Relaxed structures from a DFT study of the bcc W(110) / 3.5 Cl atoms per nm² / bcc W(110) junction

They can include metastable forms and reference structures, such as a clean host or a free molecule. Learned potentials proposed many of the starting structures, and made any amorphous part.

The stack (Cl2W78), relaxed in r2SCAN under constraints:
80
Lattice="7.7624 0 0 2.5875 7.3185 0 0 0 34" pbc="T T F"
W 3.881 0 6.5
W 1.294 0.915 6.5
W 6.469 1.83 6.5
W 3.881 2.744 6.5
W 1.294 3.659 6.5
W 6.469 4.574 6.5
W 3.881 5.489 6.5
W 9.056 6.404 6.5
W 0 0 8.741
W 5.175 0.915 8.741
W 2.587 1.83 8.741
W 7.762 2.744 8.741
W 5.175 3.659 8.741
W 2.587 4.574 8.741
W 7.762 5.489 8.741
W 5.175 6.404 8.741
W 3.893 0.009 10.996
W 1.301 0.92 10.987
W 6.471 1.832 10.985
W 3.879 2.752 10.983
W 1.303 3.666 10.97
W 6.475 4.582 10.987
W 3.894 5.499 10.984
W 9.061 6.402 10.983
W 5.17 0.914 13.23
W 2.59 1.82 13.228
W 7.746 2.737 13.172
W 5.124 3.664 13.212
W 2.57 4.565 13.23
W 7.752 5.497 13.227
W 5.171 6.403 13.24
W 2.573 7.271 13.213
Cl 7.167 2.324 15.37
W 3.906 0.018 15.478
W 1.336 0.873 15.478
W 3.886 2.767 15.497
W 1.391 3.729 15.48
W 6.438 4.629 15.479
W 3.889 5.497 15.496
W 9.078 6.406 15.498
W 5.061 0.839 17.774
W 2.566 1.801 17.756
W 5.116 3.695 17.775
W 2.546 4.549 17.776
W 7.724 5.48 17.756
W 5.15 6.389 17.757
W 2.601 7.258 17.775
Cl 7.048 2.244 17.883
W 3.881 0.003 20.024
W 1.328 0.904 20.042
W 3.862 2.748 20.026
W 9.044 3.654 20.024
W 6.466 4.615 20.041
W 3.868 5.483 20.014
W 9.049 6.389 20.026
W 6.468 1.831 20.082
W 5.149 0.901 22.283
W 2.572 1.816 22.27
W 7.743 2.735 22.268
W 5.15 3.647 22.266
W 2.558 4.559 22.257
W 7.74 5.484 22.27
W 5.145 6.387 22.269
W 10.326 7.304 22.267
W 1.275 0.908 24.513
W 6.45 1.823 24.513
W 3.863 2.738 24.513
W 9.037 3.653 24.513
W 6.45 4.567 24.513
W 3.863 5.482 24.513
W 9.037 6.397 24.513
W 6.45 7.312 24.513
W 5.156 0.908 26.753
W 2.569 1.823 26.753
W 7.744 2.738 26.753
W 5.156 3.653 26.753
W 2.569 4.567 26.753
W 7.744 5.482 26.753
W 5.156 6.397 26.753
W 10.331 7.312 26.753

The stack (Cl2W79), relaxed in r2SCAN under constraints:
81
Lattice="7.7624 0 0 2.5875 7.3185 0 0 0 34" pbc="T T F"
W 3.881 0 6.5
W 1.294 0.915 6.5
W 6.469 1.83 6.5
W 3.881 2.744 6.5
W 1.294 3.659 6.5
W 6.469 4.574 6.5
W 3.881 5.489 6.5
W 9.056 6.404 6.5
W 0 0 8.741
W 5.175 0.915 8.741
W 2.587 1.83 8.741
W 7.762 2.744 8.741
W 5.175 3.659 8.741
W 2.587 4.574 8.741
W 7.762 5.489 8.741
W 5.175 6.404 8.741
W 3.889 0.002 10.982
W 1.283 0.928 10.967
W 6.471 1.821 10.99
W 3.884 2.736 10.995
W 1.302 3.654 10.989
W 6.473 4.567 10.987
W 3.878 5.483 10.98
W 9.062 6.397 10.994
W 5.102 6.508 13.105
W 7.8 2.692 13.215
W 5.167 3.567 13.233
W 7.854 5.465 13.234
W 5.183 0.896 13.261
W 2.598 1.825 13.25
W 2.604 4.56 13.259
W 2.591 7.308 13.251
Cl 6.026 5.199 14.713
W 6.477 1.75 15.495
W 1.365 3.624 15.493
W 3.925 0.021 15.613
W 1.316 0.884 15.552
W 3.852 2.679 15.553
W 3.849 5.456 15.614
W 9.128 6.41 15.552
Cl 6.949 3.899 16.387
W 5.213 0.876 17.839
W 2.613 4.527 17.84
W 2.622 7.263 17.85
W 2.629 1.78 17.85
W 5.13 3.626 17.866
W 7.811 5.52 17.867
W 5.181 6.398 17.884
W 7.879 2.582 17.989
W 1.348 0.842 20.135
W 6.505 1.768 20.121
W 3.92 2.691 20.11
W 1.342 3.605 20.123
W 6.507 4.522 20.113
W 3.917 5.435 20.113
W 9.096 6.351 20.109
W 6.508 7.268 20.113
W 5.217 0.855 22.356
W 2.632 1.769 22.358
W 7.807 2.684 22.357
W 5.22 3.602 22.353
W 2.633 4.516 22.356
W 7.805 5.43 22.353
W 5.222 6.34 22.355
W 2.632 7.259 22.357
W 1.338 0.855 24.601
W 6.513 1.77 24.601
W 3.926 2.684 24.601
W 1.338 3.599 24.601
W 6.513 4.514 24.601
W 3.926 5.429 24.601
W 9.101 6.344 24.601
W 6.513 7.258 24.601
W 5.22 0.855 26.842
W 2.632 1.77 26.842
W 7.807 2.684 26.842
W 5.22 3.599 26.842
W 2.632 4.514 26.842
W 7.807 5.429 26.842
W 5.22 6.344 26.842
W 2.632 7.258 26.842

The stack (Cl2W78), relaxed in r2SCAN under constraints:
80
Lattice="7.7624 0 0 2.5875 7.3185 0 0 0 34" pbc="T T F"
W 3.881 0 6.5
W 1.294 0.915 6.5
W 6.469 1.83 6.5
W 3.881 2.744 6.5
W 1.294 3.659 6.5
W 6.469 4.574 6.5
W 3.881 5.489 6.5
W 9.056 6.404 6.5
W 0 0 8.741
W 5.175 0.915 8.741
W 2.587 1.83 8.741
W 7.762 2.744 8.741
W 5.175 3.659 8.741
W 2.587 4.574 8.741
W 7.762 5.489 8.741
W 5.175 6.404 8.741
W 3.881 0.001 10.989
W 1.295 0.914 10.989
W 6.467 1.827 10.986
W 3.882 2.744 10.986
W 1.296 3.659 10.985
W 6.467 4.575 10.985
W 3.881 5.489 10.986
W 9.059 6.406 10.986
W 0.005 0 13.23
W 5.171 0.915 13.23
W 2.577 1.826 13.228
W 7.759 2.749 13.216
W 5.173 3.659 13.222
W 2.59 4.574 13.222
W 7.767 5.485 13.216
W 5.187 6.408 13.228
W 6.472 1.857 15.43
W 9.055 6.377 15.43
W 3.88 0.012 15.474
W 1.297 0.903 15.474
W 3.843 2.741 15.452
W 1.298 3.653 15.465
W 6.466 4.581 15.465
W 3.921 5.493 15.452
Cl 5.781 1.507 17.735
W 2.571 1.784 17.735
W 7.85 2.815 17.734
W 5.115 3.698 17.736
W 2.651 4.536 17.736
W 7.677 5.419 17.734
W 5.194 6.45 17.735
Cl 9.747 6.727 17.735
W 3.882 0.012 20.001
W 1.297 0.903 20.001
W 3.843 2.743 20.025
W 1.299 3.653 20.011
W 6.467 4.581 20.011
W 3.924 5.491 20.026
W 6.47 1.859 20.05
W 9.059 6.374 20.05
W 0.005 0 22.243
W 5.175 0.916 22.243
W 2.578 1.825 22.245
W 5.189 6.409 22.245
W 7.762 2.748 22.255
W 5.174 3.659 22.25
W 2.593 4.575 22.25
W 7.768 5.486 22.255
W 3.884 0.001 24.492
W 1.296 0.916 24.492
W 6.471 1.83 24.492
W 3.884 2.745 24.492
W 1.296 3.66 24.492
W 6.471 4.575 24.492
W 3.884 5.49 24.492
W 9.059 6.404 24.492
W 0.002 0.001 26.733
W 5.177 0.916 26.733
W 2.59 1.83 26.733
W 7.765 2.745 26.733
W 5.177 3.66 26.733
W 2.59 4.575 26.733
W 7.765 5.49 26.733
W 5.177 6.404 26.733

The stack (Cl2W78), relaxed in r2SCAN under constraints:
80
Lattice="7.7624 0 0 2.5875 7.3185 0 0 0 34" pbc="T T F"
W 3.881 0 6.5
W 1.294 0.915 6.5
W 6.469 1.83 6.5
W 3.881 2.744 6.5
W 1.294 3.659 6.5
W 6.469 4.574 6.5
W 3.881 5.489 6.5
W 9.056 6.404 6.5
W 0 0 8.741
W 5.175 0.915 8.741
W 2.587 1.83 8.741
W 7.762 2.744 8.741
W 5.175 3.659 8.741
W 2.587 4.574 8.741
W 7.762 5.489 8.741
W 5.175 6.404 8.741
W 3.88 0.011 10.969
W 1.289 0.907 10.982
W 6.471 1.822 10.991
W 3.888 2.748 10.99
W 1.306 3.653 10.982
W 6.466 4.572 10.987
W 3.879 5.486 10.988
W 9.053 6.394 11.003
W 5.179 0.909 13.228
W 2.615 1.799 13.228
W 7.795 2.688 13.173
W 5.175 3.656 13.221
W 7.728 5.553 13.151
W 5.182 6.433 13.205
W 2.604 7.315 13.246
W 2.621 4.565 13.27
Cl 8.655 4.139 14.928
W 1.3 0.946 15.493
W 6.466 1.768 15.515
W 3.832 2.656 15.485
Cl 5.954 4.19 15.548
W 3.945 5.55 15.524
W 9.072 6.443 15.525
W 6.453 7.317 15.506
W 0.024 0.023 17.743
W 2.586 1.879 17.737
W 2.607 4.611 17.742
W 5.178 0.933 17.755
W 7.802 2.756 17.802
W 5.193 3.684 17.772
W 7.786 5.519 17.816
W 5.206 6.471 17.784
W 3.89 0.038 20.01
W 1.306 0.933 20.001
W 6.487 1.856 19.981
W 3.896 2.764 20.004
W 1.314 3.679 20.005
W 6.475 4.605 20.003
W 3.885 5.509 19.989
W 9.062 6.426 19.984
W 0.015 0.028 22.231
W 5.192 0.939 22.237
W 2.601 1.856 22.242
W 7.778 2.772 22.234
W 5.191 3.685 22.23
W 2.599 4.602 22.229
W 7.777 5.515 22.236
W 5.188 6.429 22.241
W 3.894 0.025 24.48
W 1.307 0.94 24.48
W 6.482 1.855 24.48
W 3.894 2.769 24.48
W 1.307 3.684 24.48
W 6.482 4.599 24.48
W 3.894 5.514 24.48
W 9.069 6.429 24.48
W 0.013 0.025 26.721
W 5.188 0.94 26.721
W 2.6 1.855 26.721
W 7.775 2.769 26.721
W 5.188 3.684 26.721
W 2.6 4.599 26.721
W 7.775 5.514 26.721
W 5.188 6.429 26.721

The stack (Cl2W78), relaxed in r2SCAN under constraints:
80
Lattice="7.7624 0 0 2.5875 7.3185 0 0 0 34" pbc="T T F"
W 3.881 0 6.5
W 1.294 0.915 6.5
W 6.469 1.83 6.5
W 3.881 2.744 6.5
W 1.294 3.659 6.5
W 6.469 4.574 6.5
W 3.881 5.489 6.5
W 9.056 6.404 6.5
W 0 0 8.741
W 5.175 0.915 8.741
W 2.587 1.83 8.741
W 7.762 2.744 8.741
W 5.175 3.659 8.741
W 2.587 4.574 8.741
W 7.762 5.489 8.741
W 5.175 6.404 8.741
W 3.888 0.004 10.998
W 1.299 0.914 10.979
W 6.466 1.833 10.985
W 3.881 2.747 10.98
W 9.051 3.654 10.999
W 6.466 4.576 10.98
W 3.885 5.483 10.983
W 9.055 6.399 10.978
W 7.757 0.007 13.173
W 5.176 0.912 13.225
W 2.584 1.828 13.239
W 7.766 2.744 13.225
W 5.189 3.642 13.241
W 2.594 4.567 13.205
W 7.766 5.492 13.237
W 5.181 6.395 13.206
W 1.336 0.92 15.428
W 3.882 5.488 15.415
W 9.04 6.369 15.428
W 3.835 0.005 15.451
W 3.898 2.758 15.477
W 9.068 3.707 15.45
W 6.453 4.563 15.477
Cl 6.82 1.341 16.108
W 2.608 1.903 17.691
W 5.126 3.732 17.71
W 2.562 4.62 17.71
W 7.693 5.497 17.691
W 5.144 6.445 17.71
W 5.1 0.95 17.756
W 7.756 2.831 17.757
Cl 2.834 6.984 18.205
W 3.854 0.049 19.96
W 1.268 0.99 19.976
W 6.41 1.916 19.987
W 3.845 2.791 19.988
W 9.021 3.704 19.961
W 6.441 4.628 19.988
W 3.881 5.491 20.028
W 9 6.456 19.974
W 7.731 0.049 22.216
W 5.144 0.959 22.221
W 2.559 1.876 22.217
W 7.735 2.791 22.221
W 5.149 3.703 22.227
W 2.557 4.617 22.224
W 7.734 5.535 22.216
W 5.149 6.45 22.224
W 3.851 0.048 24.465
W 1.264 0.962 24.465
W 6.439 1.877 24.465
W 3.851 2.792 24.465
W 9.026 3.707 24.465
W 6.439 4.622 24.465
W 3.851 5.536 24.465
W 9.026 6.451 24.465
W 7.733 0.048 26.706
W 5.145 0.962 26.706
W 2.558 1.877 26.706
W 7.733 2.792 26.706
W 5.145 3.707 26.706
W 2.558 4.622 26.706
W 7.733 5.536 26.706
W 5.145 6.451 26.706

The stack (Cl2W78), relaxed in r2SCAN under constraints:
80
Lattice="7.7624 0 0 2.5875 7.3185 0 0 0 34" pbc="T T F"
W 3.881 0 6.5
W 1.294 0.915 6.5
W 6.469 1.83 6.5
W 3.881 2.744 6.5
W 1.294 3.659 6.5
W 6.469 4.574 6.5
W 3.881 5.489 6.5
W 9.056 6.404 6.5
W 0 0 8.741
W 5.175 0.915 8.741
W 2.587 1.83 8.741
W 7.762 2.744 8.741
W 5.175 3.659 8.741
W 2.587 4.574 8.741
W 7.762 5.489 8.741
W 5.175 6.404 8.741
W 3.883 0.001 10.988
W 1.294 0.915 10.983
W 6.469 1.83 10.986
W 3.885 2.746 10.986
W 1.295 3.66 10.989
W 6.47 4.575 10.989
W 3.882 5.488 10.986
W 9.057 6.403 10.985
W 5.176 0.91 13.224
W 2.59 1.829 13.227
W 7.769 2.742 13.221
W 5.181 3.655 13.227
W 2.585 4.571 13.226
W 7.755 5.483 13.232
W 5.178 6.408 13.22
W 2.587 7.317 13.223
W 3.912 2.684 15.421
W 3.92 5.52 15.427
W 9.028 6.439 15.438
W 1.292 0.915 15.47
W 6.504 1.833 15.456
W 9.045 3.635 15.479
W 6.465 4.574 15.484
W 6.48 7.31 15.48
Cl 2.363 4.97 17.261
W 5.207 0.941 17.748
W 2.467 1.745 17.739
Cl 4.436 3.22 17.739
W 7.718 2.72 17.763
W 7.727 5.455 17.77
W 5.211 6.444 17.769
W 10.331 7.312 17.767
W 3.881 0.019 20.006
W 1.274 0.926 20.018
W 6.485 1.841 20.027
W 3.856 2.755 20.038
W 9.027 3.673 20.009
W 6.452 4.587 19.997
W 3.887 5.546 20.047
W 9.035 6.415 20.046
W 7.753 2.763 22.243
W 5.159 3.665 22.249
W 7.731 5.499 22.25
W 5.149 6.414 22.237
W 7.74 0.018 22.259
W 5.154 0.926 22.251
W 2.572 1.839 22.254
W 2.564 4.585 22.25
W 3.864 0.015 24.494
W 1.276 0.93 24.494
W 6.451 1.845 24.494
W 3.864 2.759 24.494
W 9.038 3.674 24.494
W 6.451 4.589 24.494
W 3.864 5.504 24.494
W 9.038 6.419 24.494
W 7.745 0.015 26.735
W 5.157 0.93 26.735
W 2.57 1.845 26.735
W 7.745 2.759 26.735
W 5.157 3.674 26.735
W 2.57 4.589 26.735
W 7.745 5.504 26.735
W 5.157 6.419 26.735

The stack (Cl2W77), relaxed in r2SCAN under constraints:
79
Lattice="7.7624 0 0 2.5875 7.3185 0 0 0 34" pbc="T T F"
W 3.881 0 6.5
W 1.294 0.915 6.5
W 6.469 1.83 6.5
W 3.881 2.744 6.5
W 1.294 3.659 6.5
W 6.469 4.574 6.5
W 3.881 5.489 6.5
W 9.056 6.404 6.5
W 0 0 8.741
W 5.175 0.915 8.741
W 2.587 1.83 8.741
W 7.762 2.744 8.741
W 5.175 3.659 8.741
W 2.587 4.574 8.741
W 7.762 5.489 8.741
W 5.175 6.404 8.741
W 3.885 0.003 10.995
W 1.294 0.906 10.972
W 6.463 1.823 10.992
W 3.876 2.739 10.99
W 9.043 3.652 10.992
W 6.463 4.576 10.981
W 3.872 5.482 10.977
W 9.049 6.398 10.982
W 5.21 0.921 13.247
W 2.585 1.834 13.222
W 7.757 2.728 13.221
W 5.195 3.683 13.201
W 2.571 4.571 13.214
W 7.76 5.485 13.233
W 5.177 6.41 13.208
W 2.62 7.311 13.205
W 3.766 2.746 15.402
W 9.017 3.626 15.444
W 6.478 4.591 15.426
W 1.256 0.868 15.457
W 3.879 5.432 15.46
W 9.084 6.379 15.458
W 6.357 7.223 15.467
Cl 5.73 1.355 15.696
W 7.78 5.493 17.65
W 2.577 1.781 17.673
W 7.906 2.687 17.717
W 2.618 4.53 17.685
W 5.188 6.357 17.693
W 2.608 7.231 17.698
Cl 5.491 2.927 18.11
W 1.311 0.836 19.936
W 3.867 2.672 19.925
W 1.301 3.604 19.907
W 6.449 4.505 19.862
W 3.862 5.443 19.908
W 9.038 6.338 19.905
W 6.467 7.242 19.897
W 6.516 1.69 19.971
W 5.181 0.838 22.149
W 2.591 1.762 22.148
W 7.76 2.667 22.136
W 5.182 3.595 22.14
W 7.765 5.409 22.138
W 5.193 6.329 22.139
W 2.589 4.498 22.151
W 2.603 7.238 22.156
W 1.296 0.838 24.39
W 6.471 1.752 24.39
W 3.883 2.667 24.39
W 1.296 3.582 24.39
W 6.471 4.497 24.39
W 3.883 5.412 24.39
W 9.058 6.326 24.39
W 6.471 7.241 24.39
W 5.177 0.838 26.631
W 2.59 1.752 26.631
W 7.765 2.667 26.631
W 5.177 3.582 26.631
W 2.59 4.497 26.631
W 7.765 5.412 26.631
W 5.177 6.326 26.631
W 2.59 7.241 26.631

The stack (Cl2W77), relaxed in r2SCAN under constraints:
79
Lattice="7.7624 0 0 2.5875 7.3185 0 0 0 34" pbc="T T F"
W 3.881 0 6.5
W 1.294 0.915 6.5
W 6.469 1.83 6.5
W 3.881 2.744 6.5
W 1.294 3.659 6.5
W 6.469 4.574 6.5
W 3.881 5.489 6.5
W 9.056 6.404 6.5
W 0 0 8.741
W 5.175 0.915 8.741
W 2.587 1.83 8.741
W 7.762 2.744 8.741
W 5.175 3.659 8.741
W 2.587 4.574 8.741
W 7.762 5.489 8.741
W 5.175 6.404 8.741
W 1.3 0.917 10.994
W 6.479 1.831 10.983
W 3.882 2.742 10.979
W 9.052 3.667 10.984
W 6.46 4.569 10.992
W 3.87 5.486 11
W 9.054 6.404 10.979
W 6.467 7.305 10.975
W 5.173 0.912 13.166
W 2.587 1.821 13.174
W 7.764 2.741 13.233
W 5.172 3.665 13.23
W 2.61 4.574 13.219
W 7.783 5.479 13.234
W 5.189 6.4 13.212
W 10.343 7.314 13.227
W 3.893 0.003 15.448
W 1.255 0.842 15.414
W 6.44 1.846 15.405
W 6.507 4.636 15.44
W 3.913 5.547 15.465
W 9.06 6.395 15.452
Cl 4.241 2.301 16.094
Cl 1.749 3.107 16.139
W 7.77 0.053 17.714
W 7.758 2.817 17.675
W 5.219 3.755 17.73
W 7.752 5.569 17.714
W 5.192 6.497 17.716
W 5.221 0.918 17.794
W 2.579 4.698 17.752
W 3.884 0.068 19.941
W 1.324 0.981 19.925
W 3.891 2.799 19.936
W 1.315 3.704 19.944
W 3.897 5.549 19.94
W 6.494 1.887 19.953
W 6.486 4.635 19.956
W 9.08 6.466 19.964
W 0.031 0.061 22.173
W 5.202 0.971 22.187
W 2.61 1.888 22.177
W 7.785 2.805 22.183
W 5.189 3.713 22.171
W 2.608 4.634 22.183
W 7.783 5.547 22.185
W 5.199 6.46 22.185
W 3.901 0.058 24.425
W 1.314 0.973 24.425
W 6.489 1.888 24.425
W 3.901 2.802 24.425
W 1.314 3.717 24.425
W 6.489 4.632 24.425
W 3.901 5.547 24.425
W 9.076 6.462 24.425
W 0.02 0.058 26.666
W 5.195 0.973 26.666
W 2.608 1.888 26.666
W 7.783 2.802 26.666
W 5.195 3.717 26.666
W 2.608 4.632 26.666
W 7.783 5.547 26.666
W 5.195 6.462 26.666

The stack (Cl2W77), relaxed in r2SCAN under constraints:
79
Lattice="7.7624 0 0 2.5875 7.3185 0 0 0 34" pbc="T T F"
W 3.881 0 6.5
W 1.294 0.915 6.5
W 6.469 1.83 6.5
W 3.881 2.744 6.5
W 1.294 3.659 6.5
W 6.469 4.574 6.5
W 3.881 5.489 6.5
W 9.056 6.404 6.5
W 0 0 8.741
W 5.175 0.915 8.741
W 2.587 1.83 8.741
W 7.762 2.744 8.741
W 5.175 3.659 8.741
W 2.587 4.574 8.741
W 7.762 5.489 8.741
W 5.175 6.404 8.741
W 1.292 0.917 10.98
W 6.474 1.825 10.985
W 3.878 2.739 10.982
W 1.298 3.662 10.999
W 6.475 4.575 10.977
W 3.878 5.493 10.986
W 9.057 6.406 10.984
W 6.46 7.314 10.997
W 5.19 0.918 13.216
W 2.59 1.827 13.226
W 7.766 2.741 13.211
W 5.169 3.663 13.171
W 2.575 4.57 13.229
W 7.757 5.497 13.228
W 5.189 6.405 13.229
W 2.599 7.303 13.241
W 3.888 0.057 15.437
W 6.476 1.813 15.432
W 3.845 2.72 15.42
W 9.023 3.678 15.436
W 6.485 4.597 15.415
W 1.272 0.926 15.487
W 9.07 6.411 15.469
Cl 4.252 4.977 16.123
W 7.725 0.076 17.675
W 5.138 0.959 17.689
W 2.55 1.896 17.691
Cl 6.453 3.257 17.693
W 2.522 4.605 17.721
W 7.77 5.572 17.696
W 5.151 6.528 17.712
W 3.841 0.065 19.917
W 1.255 0.987 19.907
W 6.441 1.87 19.922
W 3.843 2.796 19.92
W 9.035 3.724 19.912
W 6.428 4.642 19.918
W 3.854 5.543 19.918
W 9.028 6.463 19.924
W 7.729 0.06 22.145
W 5.152 0.973 22.146
W 2.564 1.891 22.138
W 7.736 2.804 22.147
W 5.138 3.718 22.146
W 2.55 4.634 22.143
W 7.725 5.548 22.14
W 5.146 6.463 22.142
W 3.849 0.059 24.388
W 1.262 0.974 24.388
W 6.437 1.889 24.388
W 3.849 2.803 24.388
W 9.024 3.718 24.388
W 6.437 4.633 24.388
W 3.849 5.548 24.388
W 9.024 6.463 24.388
W 7.73 0.059 26.629
W 5.143 0.974 26.629
W 2.556 1.889 26.629
W 7.73 2.803 26.629
W 5.143 3.718 26.629
W 2.556 4.633 26.629
W 7.73 5.548 26.629
W 5.143 6.463 26.629

The stack (Cl2W77), relaxed in r2SCAN under constraints:
79
Lattice="7.7624 0 0 2.5875 7.3185 0 0 0 34" pbc="T T F"
W 3.881 0 6.5
W 1.294 0.915 6.5
W 6.469 1.83 6.5
W 3.881 2.744 6.5
W 1.294 3.659 6.5
W 6.469 4.574 6.5
W 3.881 5.489 6.5
W 9.056 6.404 6.5
W 0 0 8.741
W 5.175 0.915 8.741
W 2.587 1.83 8.741
W 7.762 2.744 8.741
W 5.175 3.659 8.741
W 2.587 4.574 8.741
W 7.762 5.489 8.741
W 5.175 6.404 8.741
W 3.889 0.005 10.989
W 1.302 0.912 10.986
W 6.471 1.829 10.984
W 3.876 2.749 10.984
W 9.05 3.657 10.994
W 6.468 4.584 10.976
W 3.884 5.493 10.987
W 9.061 6.401 10.982
W 7.751 0.019 13.24
W 5.177 0.916 13.223
W 2.591 1.824 13.227
W 7.761 2.755 13.195
W 5.168 3.64 13.208
W 2.588 4.58 13.217
W 7.756 5.495 13.217
W 5.17 6.401 13.222
W 3.868 0.015 15.445
W 1.351 3.721 15.389
W 6.46 4.569 15.442
W 3.9 5.483 15.443
W 9.045 6.403 15.447
W 1.285 0.894 15.461
W 3.899 2.749 15.45
Cl 6.745 2.279 16.251
W 5.144 0.871 17.666
Cl 1.636 2.154 17.746
W 5.18 3.651 17.721
W 2.592 4.554 17.692
W 7.741 5.476 17.664
W 5.191 6.372 17.691
W 2.575 7.201 17.695
W 1.295 0.883 19.911
W 6.455 1.785 19.916
W 3.898 2.723 19.92
W 9.04 3.65 19.924
W 6.484 4.54 19.902
W 3.891 5.458 19.907
W 9.047 6.37 19.924
W 6.468 7.297 19.89
W 5.179 0.884 22.135
W 2.589 1.795 22.136
W 7.753 2.711 22.141
W 5.161 3.628 22.134
W 2.574 4.542 22.137
W 7.757 5.461 22.135
W 5.167 6.374 22.138
W 2.589 7.281 22.141
W 1.29 0.885 24.382
W 6.465 1.799 24.382
W 3.878 2.714 24.382
W 1.29 3.629 24.382
W 6.465 4.544 24.382
W 3.878 5.459 24.382
W 9.053 6.373 24.382
W 6.465 7.288 24.382
W 5.172 0.885 26.623
W 2.584 1.799 26.623
W 7.759 2.714 26.623
W 5.172 3.629 26.623
W 2.584 4.544 26.623
W 7.759 5.459 26.623
W 5.172 6.373 26.623
W 2.584 7.288 26.623

The stack (Cl2W77), relaxed in r2SCAN under constraints:
79
Lattice="7.7624 0 0 2.5875 7.3185 0 0 0 34" pbc="T T F"
W 3.881 0 6.5
W 1.294 0.915 6.5
W 6.469 1.83 6.5
W 3.881 2.744 6.5
W 1.294 3.659 6.5
W 6.469 4.574 6.5
W 3.881 5.489 6.5
W 9.056 6.404 6.5
W 0 0 8.741
W 5.175 0.915 8.741
W 2.587 1.83 8.741
W 7.762 2.744 8.741
W 5.175 3.659 8.741
W 2.587 4.574 8.741
W 7.762 5.489 8.741
W 5.175 6.404 8.741
W 3.883 0 10.987
W 1.292 0.914 10.987
W 6.469 1.831 10.982
W 3.885 2.745 10.984
W 9.055 3.662 10.992
W 6.47 4.574 10.988
W 3.88 5.486 10.984
W 9.057 6.405 10.988
W 7.759 0.002 13.222
W 5.174 0.91 13.221
W 2.588 1.823 13.216
W 7.771 2.752 13.223
W 5.182 3.658 13.226
W 2.581 4.569 13.22
W 7.762 5.494 13.242
W 5.173 6.4 13.215
W 1.291 0.918 15.441
W 3.87 2.73 15.419
W 3.907 5.519 15.408
W 3.889 0.006 15.459
W 6.509 1.817 15.461
W 9.038 3.658 15.46
W 6.467 4.557 15.463
W 9.036 6.416 15.473
W 5.211 0.965 17.697
W 2.467 1.754 17.695
W 7.772 2.697 17.694
Cl 4.413 3.252 17.695
W 7.707 5.483 17.695
Cl 2.802 5.692 17.698
W 5.213 6.452 17.695
W 3.891 0.005 19.936
W 6.511 1.817 19.937
W 9.039 3.658 19.935
W 6.467 4.557 19.931
W 9.036 6.415 19.926
W 1.292 0.92 19.953
W 3.875 2.729 19.978
W 3.909 5.518 19.991
W 7.759 0.001 22.17
W 5.176 0.91 22.17
W 2.589 1.824 22.174
W 7.772 2.752 22.17
W 5.182 3.658 22.166
W 2.583 4.57 22.173
W 7.762 5.492 22.151
W 5.177 6.402 22.175
W 3.883 0.001 24.412
W 1.296 0.915 24.412
W 6.471 1.83 24.412
W 3.883 2.745 24.412
W 1.296 3.66 24.412
W 6.471 4.575 24.412
W 3.883 5.489 24.412
W 9.058 6.404 24.412
W 0.002 0.001 26.653
W 5.177 0.915 26.653
W 2.589 1.83 26.653
W 7.764 2.745 26.653
W 5.177 3.66 26.653
W 2.589 4.575 26.653
W 7.764 5.489 26.653
W 5.177 6.404 26.653

The stack (Cl2W78), relaxed in r2SCAN under constraints:
80
Lattice="7.7624 0 0 2.5875 7.3185 0 0 0 34" pbc="T T F"
W 3.881 0 6.5
W 1.294 0.915 6.5
W 6.469 1.83 6.5
W 3.881 2.744 6.5
W 1.294 3.659 6.5
W 6.469 4.574 6.5
W 3.881 5.489 6.5
W 9.056 6.404 6.5
W 0 0 8.741
W 5.175 0.915 8.741
W 2.587 1.83 8.741
W 7.762 2.744 8.741
W 5.175 3.659 8.741
W 2.587 4.574 8.741
W 7.762 5.489 8.741
W 5.175 6.404 8.741
W 3.886 0.003 10.994
W 1.3 0.915 10.98
W 6.467 1.832 10.987
W 3.879 2.747 10.986
W 9.05 3.656 10.998
W 6.466 4.577 10.985
W 3.884 5.484 10.985
W 9.054 6.397 10.975
W 7.761 0.002 13.174
W 5.164 0.896 13.215
W 2.576 1.834 13.228
W 7.777 2.753 13.223
W 5.192 3.647 13.241
W 2.595 4.588 13.218
W 7.759 5.491 13.228
W 5.165 6.401 13.216
W 3.912 2.693 15.408
W 9.077 3.729 15.441
W 9.019 6.47 15.441
W 6.419 7.309 15.438
W 1.286 0.922 15.472
W 6.473 4.598 15.496
W 3.878 5.519 15.468
Cl 6.705 1.52 15.931
Cl 2.815 4.261 17.261
W 5.159 0.937 17.726
W 2.595 1.847 17.722
W 7.749 5.501 17.697
W 7.703 2.757 17.754
W 5.134 3.725 17.753
W 5.212 6.458 17.755
W 2.636 7.284 17.785
W 3.899 0.018 19.978
W 1.306 0.936 19.967
W 6.464 1.837 19.975
W 3.89 2.756 20.019
W 1.293 3.658 19.97
W 6.48 4.589 19.965
W 3.914 5.504 19.979
W 9.076 6.394 19.952
W 0.01 0.014 22.208
W 5.19 0.921 22.208
W 2.597 1.835 22.214
W 7.779 2.758 22.196
W 5.194 3.669 22.218
W 2.597 4.586 22.206
W 7.772 5.502 22.207
W 5.181 6.411 22.2
W 3.893 0.01 24.453
W 1.306 0.925 24.453
W 6.481 1.84 24.453
W 3.893 2.755 24.453
W 1.306 3.67 24.453
W 6.481 4.584 24.453
W 3.893 5.499 24.453
W 9.068 6.414 24.453
W 0.012 0.01 26.693
W 5.187 0.925 26.693
W 2.6 1.84 26.693
W 7.775 2.755 26.693
W 5.187 3.67 26.693
W 2.6 4.584 26.693
W 7.775 5.499 26.693
W 5.187 6.414 26.693

One of the parted halves (ClW32), relaxed in r2SCAN with the first 16 atoms held:
33
Lattice="7.7624 0 0 2.5875 7.3185 0 0 0 34" pbc="T T F"
W 3.884 0.001 24.492
W 1.296 0.916 24.492
W 6.471 1.83 24.492
W 3.884 2.745 24.492
W 1.296 3.66 24.492
W 6.471 4.575 24.492
W 3.884 5.49 24.492
W 9.059 6.404 24.492
W 0.002 0.001 26.733
W 5.177 0.916 26.733
W 2.59 1.83 26.733
W 7.765 2.745 26.733
W 5.177 3.66 26.733
W 2.59 4.575 26.733
W 7.765 5.49 26.733
W 5.177 6.404 26.733
Cl 8.155 4.936 18.159
W 6.438 4.584 20.041
W 9.06 6.44 20.041
W 3.846 0.057 20.079
W 1.272 0.919 20.087
W 6.456 1.809 20.089
W 3.888 2.768 20.085
W 1.329 3.615 20.051
W 3.911 5.495 20.088
W 5.182 0.914 22.237
W 2.589 1.832 22.247
W 7.761 2.754 22.232
W 2.582 4.581 22.232
W 7.765 5.49 22.22
W 5.179 6.4 22.238
W 0.005 0.011 22.257
W 5.167 3.662 22.256
